Relaxed crystal structures

LiLu2Te3 (C2/m), relaxed in r2SCAN+rVV10:
{"group": "C2/m", "cell": {"a": 7.335, "b": 12.677, "c": 7.381, "beta": 109.43}, "sites": [["Li", "4g", 0, 0.1682, 0], ["Lu", "2b", 0, 0.5, 0], ["Lu", "2c", 0, 0, 0.5], ["Lu", "4h", 0, 0.3346, 0.5], ["Te", "4i", 0.244, 0, 0.2447], ["Te", "8j", 0.2501, 0.3314, 0.2449]]}
